Relaxed structures: LaYRh4Si4

One point defect at a time was put into LaYRh4Si4: Y vacancy; Rh-on-La antisite. The perfect cell has 40 atoms. Its lattice was held, and the atoms relaxed.

LaYRh4Si4 (P4/mmm), relaxed in r2SCAN:
{"group": "P4/mmm", "cell": {"a": 4.078, "c": 10.2}, "sites": [["La", "1a", 0, 0, 0], ["Rh", "4i", 0, 0.5, 0.2569], ["Si", "2g", 0, 0, 0.3808], ["Si", "2h", 0.5, 0.5, 0.1353], ["Y", "1d", 0.5, 0.5, 0.5]]}

LaYRh4Si4 (P4/mmm), relaxed in PBEsol:
{"group": "P4/mmm", "cell": {"a": 4.049, "c": 10.11}, "sites": [["La", "1a", 0, 0, 0], ["Rh", "4i", 0, 0.5, 0.2558], ["Si", "2g", 0, 0, 0.3807], ["Si", "2h", 0.5, 0.5, 0.1312], ["Y", "1d", 0.5, 0.5, 0.5]]}

LaYRh4Si4 (P4/mmm), relaxed in r2SCAN+SOC:
{"group": "P4/mmm", "cell": {"a": 4.078, "c": 10.198}, "sites": [["La", "1a", 0, 0, 0], ["Rh", "4i", 0, 0.5, 0.2569], ["Si", "2g", 0, 0, 0.3808], ["Si", "2h", 0.5, 0.5, 0.1352], ["Y", "1d", 0.5, 0.5, 0.5]]}

A neutral Y vacancy in LaYRh4Si4 (P4/mmm), 40-atom cell, relaxed in r2SCAN:
{"group": "I4/mmm", "cell": {"a": 8.157, "c": 20.399}, "sites": [["La", "8f", 0.25, 0.25, 0.25], ["Rh", "16n", 0, 0.2491, 0.1205], ["Rh", "16n", 0, 0.25, 0.3783], ["Si", "4e", 0, 0, 0.1818], ["Si", "4e", 0, 0, 0.318], ["Si", "8g", 0, 0.5, 0.1802], ["Si", "16m", 0.2473, 0.2473, 0.4403], ["Y", "2a", 0, 0, 0], ["Y", "4c", 0, 0.5, 0]]}

A neutral Y vacancy in LaYRh4Si4 (P4/mmm), 40-atom cell, relaxed in PBEsol:
{"group": "I4/mmm", "cell": {"a": 8.097, "c": 20.22}, "sites": [["La", "8f", 0.25, 0.25, 0.25], ["Rh", "16n", 0, 0.2492, 0.1212], ["Rh", "16n", 0, 0.2501, 0.3775], ["Si", "4e", 0, 0, 0.1836], ["Si", "4e", 0, 0, 0.3162], ["Si", "8g", 0, 0.5, 0.1826], ["Si", "16m", 0.2472, 0.2472, 0.4402], ["Y", "2a", 0, 0, 0], ["Y", "4c", 0, 0.5, 0]]}

A neutral Y vacancy in LaYRh4Si4 (P4/mmm), 40-atom cell, relaxed in r2SCAN+SOC:
{"group": "I4/mmm", "cell": {"a": 8.157, "c": 20.396}, "sites": [["La", "8f", 0.25, 0.25, 0.25], ["Rh", "16n", 0, 0.2492, 0.1205], ["Rh", "16n", 0, 0.25, 0.3783], ["Si", "4e", 0, 0, 0.1818], ["Si", "4e", 0, 0, 0.318], ["Si", "8g", 0, 0.5, 0.1803], ["Si", "16m", 0.2473, 0.2473, 0.4403], ["Y", "2a", 0, 0, 0], ["Y", "4c", 0, 0.5, 0]]}

A neutral Rh-on-La antisite in LaYRh4Si4 (P4/mmm), 40-atom cell, relaxed in r2SCAN:
{"group": "Imm2", "cell": {"a": 8.157, "b": 20.399, "c": 8.157}, "sites": [["La", "2a", 0, 0, 0.5055], ["La", "2b", 0, 0.5, 0.499], ["La", "2b", 0, 0.5, 0.9968], ["Rh", "2a", 0, 0, 0.1409], ["Rh", "4d", 0, 0.1287, 0.7464], ["Rh", "4d", 0, 0.1329, 0.2454], ["Rh", "4d", 0, 0.372, 0.2459], ["Rh", "4d", 0, 0.3734, 0.7456], ["Rh", "8e", 0.2474, 0.1282, 0.9959], ["Rh", "8e", 0.25, 0.3727, 0.9946], ["Si", "4d", 0, 0.19, 0.4982], ["Si", "4d", 0, 0.1916, 0.9936], ["Si", "4d", 0, 0.3115, 0.9944], ["Si", "4d", 0, 0.3123, 0.4974], ["Si", "8e", 0.2406, 0.0655, 0.2422], ["Si", "8e", 0.2479, 0.0674, 0.7485], ["Y", "8e", 0.2491, 0.2494, 0.2462]]}

A neutral Rh-on-La antisite in LaYRh4Si4 (P4/mmm), 40-atom cell, relaxed in PBEsol:
{"group": "Imm2", "cell": {"a": 8.097, "b": 20.22, "c": 8.097}, "sites": [["La", "2a", 0, 0, 0.5038], ["La", "2b", 0, 0.5, 0.4997], ["La", "2b", 0, 0.5, 0.9959], ["Rh", "2a", 0, 0, 0.1287], ["Rh", "4d", 0, 0.1277, 0.7467], ["Rh", "4d", 0, 0.1321, 0.2459], ["Rh", "4d", 0, 0.3728, 0.2461], ["Rh", "4d", 0, 0.3738, 0.7462], ["Rh", "8e", 0.247, 0.1273, 0.9961], ["Rh", "8e", 0.2499, 0.3732, 0.9952], ["Si", "4d", 0, 0.1901, 0.4989], ["Si", "4d", 0, 0.1915, 0.9936], ["Si", "4d", 0, 0.3113, 0.995], ["Si", "4d", 0, 0.3123, 0.4975], ["Si", "8e", 0.2413, 0.064, 0.2428], ["Si", "8e", 0.2479, 0.0653, 0.7487], ["Y", "8e", 0.2488, 0.2494, 0.2466]]}

A neutral Rh-on-La antisite in LaYRh4Si4 (P4/mmm), 40-atom cell, relaxed in r2SCAN+SOC:
{"group": "Imm2", "cell": {"a": 8.157, "b": 20.396, "c": 8.157}, "sites": [["La", "2a", 0, 0, 0.5055], ["La", "2b", 0, 0.5, 0.499], ["La", "2b", 0, 0.5, 0.9967], ["Rh", "2a", 0, 0, 0.1406], ["Rh", "4d", 0, 0.1287, 0.7464], ["Rh", "4d", 0, 0.1329, 0.2454], ["Rh", "4d", 0, 0.3721, 0.2459], ["Rh", "4d", 0, 0.3734, 0.7457], ["Rh", "8e", 0.2474, 0.1282, 0.9959], ["Rh", "8e", 0.25, 0.3727, 0.9946], ["Si", "4d", 0, 0.19, 0.4982], ["Si", "4d", 0, 0.1916, 0.9936], ["Si", "4d", 0, 0.3115, 0.9944], ["Si", "4d", 0, 0.3123, 0.4974], ["Si", "8e", 0.2406, 0.0655, 0.2422], ["Si", "8e", 0.2479, 0.0674, 0.7485], ["Y", "8e", 0.2491, 0.2494, 0.2462]]}
